Relaxed structures: Mo2CrPtN

One point defect at a time was put into Mo2CrPtN: Cr vacancy; Mo vacancy; Mo-on-Pt antisite. The perfect cell has 30 atoms. Its lattice was held, and the atoms relaxed.

Mo2CrPtN (P4/mmm), spin-polarized, relaxed in r2SCAN (doubtful):
{"group": "P4/mmm", "cell": {"a": 4.071, "c": 3.962}, "sites": [["Cr", "1a", 0, 0, 0], ["Mo", "2e", 0, 0.5, 0.5], ["N", "1b", 0, 0, 0.5], ["Pt", "1c", 0.5, 0.5, 0]]}

A neutral Cr vacancy in Mo2CrPtN (P4/mmm), 30-atom cell, spin-polarized, relaxed in r2SCAN (doubtful):
{"group": "C2/m", "cell": {"a": 11.36, "b": 8.141, "c": 8.908, "beta": 107.03}, "sites": [["Cr", "2b", 0, 0.5, 0], ["Cr", "4i", 0.157, 0, 0.666], ["Cr", "4i", 0.1689, 0.5, 0.6682], ["Mo", "4f", 0.25, 0.25, 0.5], ["Mo", "4i", 0.0826, 0.5, 0.3374], ["Mo", "4i", 0.0845, 0, 0.3218], ["Mo", "4i", 0.2437, 0, 0.0048], ["Mo", "8j", 0.0774, 0.2462, 0.8388], ["N", "4i", 0.0755, 0, 0.8497], ["N", "4i", 0.0841, 0.5, 0.833], ["N", "4i", 0.2463, 0, 0.5008], ["Pt", "4h", 0, 0.2483, 0.5], ["Pt", "8j", 0.1754, 0.2621, 0.1715]]}

A neutral Cr vacancy in Mo2CrPtN (P4/mmm), 30-atom cell, spin-polarized, relaxed in PBEsol:
{"group": "C2/m", "cell": {"a": 11.162, "b": 8.086, "c": 8.692, "beta": 105.86}, "sites": [["Cr", "2b", 0, 0.5, 0], ["Cr", "4i", 0.1537, 0, 0.6645], ["Cr", "4i", 0.1703, 0.5, 0.6704], ["Mo", "4f", 0.25, 0.25, 0.5], ["Mo", "4i", 0.08, 0.5, 0.3405], ["Mo", "4i", 0.085, 0, 0.3244], ["Mo", "4i", 0.2439, 0, 0.006], ["Mo", "8j", 0.0781, 0.2472, 0.8376], ["N", "4i", 0.0737, 0, 0.8525], ["N", "4i", 0.0841, 0.5, 0.8325], ["N", "4i", 0.2472, 0, 0.5041], ["Pt", "4h", 0, 0.2443, 0.5], ["Pt", "8j", 0.1753, 0.2638, 0.172]]}

A neutral Mo vacancy in Mo2CrPtN (P4/mmm), 30-atom cell, spin-polarized, relaxed in r2SCAN (doubtful):
{"group": "C2/m", "cell": {"a": 11.36, "b": 8.141, "c": 8.908, "beta": 107.03}, "sites": [["Cr", "4e", 0.25, 0.25, 0], ["Cr", "8j", 0.0793, 0.263, 0.3325], ["Mo", "2c", 0, 0, 0.5], ["Mo", "4g", 0, 0.245, 0], ["Mo", "4i", 0.1706, 0, 0.173], ["Mo", "4i", 0.1709, 0.5, 0.1759], ["Mo", "8j", 0.1629, 0.2586, 0.6609], ["N", "4h", 0, 0.2644, 0.5], ["N", "8j", 0.1676, 0.2496, 0.1686], ["Pt", "4i", 0.0832, 0, 0.8312], ["Pt", "4i", 0.0874, 0.5, 0.8435], ["Pt", "4i", 0.2424, 0, 0.4985]]}

A neutral Mo vacancy in Mo2CrPtN (P4/mmm), 30-atom cell, spin-polarized, relaxed in PBEsol:
{"group": "C2/m", "cell": {"a": 11.162, "b": 8.086, "c": 8.692, "beta": 105.86}, "sites": [["Cr", "4e", 0.25, 0.25, 0], ["Cr", "8j", 0.0799, 0.2534, 0.3341], ["Mo", "2c", 0, 0, 0.5], ["Mo", "4g", 0, 0.2454, 0], ["Mo", "4i", 0.168, 0.5, 0.1726], ["Mo", "4i", 0.1684, 0, 0.1734], ["Mo", "8j", 0.1634, 0.2551, 0.6625], ["N", "4h", 0, 0.2684, 0.5], ["N", "8j", 0.1672, 0.25, 0.1686], ["Pt", "4i", 0.0841, 0, 0.8326], ["Pt", "4i", 0.0854, 0.5, 0.8394], ["Pt", "4i", 0.2461, 0, 0.5008]]}

A neutral Mo-on-Pt antisite in Mo2CrPtN (P4/mmm), 30-atom cell, spin-polarized, relaxed in r2SCAN (doubtful):
{"group": "C2/m", "cell": {"a": 11.36, "b": 8.141, "c": 8.908, "beta": 107.03}, "sites": [["Cr", "4g", 0, 0.2456, 0], ["Cr", "8j", 0.1734, 0.2403, 0.6731], ["Mo", "2d", 0, 0.5, 0.5], ["Mo", "4e", 0.25, 0.25, 0], ["Mo", "4i", 0.0839, 0.5, 0.8175], ["Mo", "4i", 0.0867, 0, 0.8331], ["Mo", "4i", 0.2392, 0.5, 0.506], ["Mo", "8j", 0.0776, 0.2564, 0.3438], ["N", "4f", 0.25, 0.25, 0.5], ["N", "8j", 0.083, 0.2509, 0.8329], ["Pt", "2c", 0, 0, 0.5], ["Pt", "4i", 0.1617, 0.5, 0.167], ["Pt", "4i", 0.164, 0, 0.1676]]}

A neutral Mo-on-Pt antisite in Mo2CrPtN (P4/mmm), 30-atom cell, spin-polarized, relaxed in PBEsol:
{"group": "C2/m", "cell": {"a": 11.162, "b": 8.086, "c": 8.692, "beta": 105.86}, "sites": [["Cr", "4g", 0, 0.2448, 0], ["Cr", "8j", 0.1703, 0.2447, 0.6704], ["Mo", "2d", 0, 0.5, 0.5], ["Mo", "4e", 0.25, 0.25, 0], ["Mo", "4i", 0.0849, 0.5, 0.8209], ["Mo", "4i", 0.0873, 0, 0.8341], ["Mo", "4i", 0.2429, 0.5, 0.5014], ["Mo", "8j", 0.079, 0.2553, 0.3411], ["N", "4f", 0.25, 0.25, 0.5], ["N", "8j", 0.083, 0.2506, 0.8332], ["Pt", "2c", 0, 0, 0.5], ["Pt", "4i", 0.1621, 0.5, 0.1647], ["Pt", "4i", 0.1646, 0, 0.169]]}
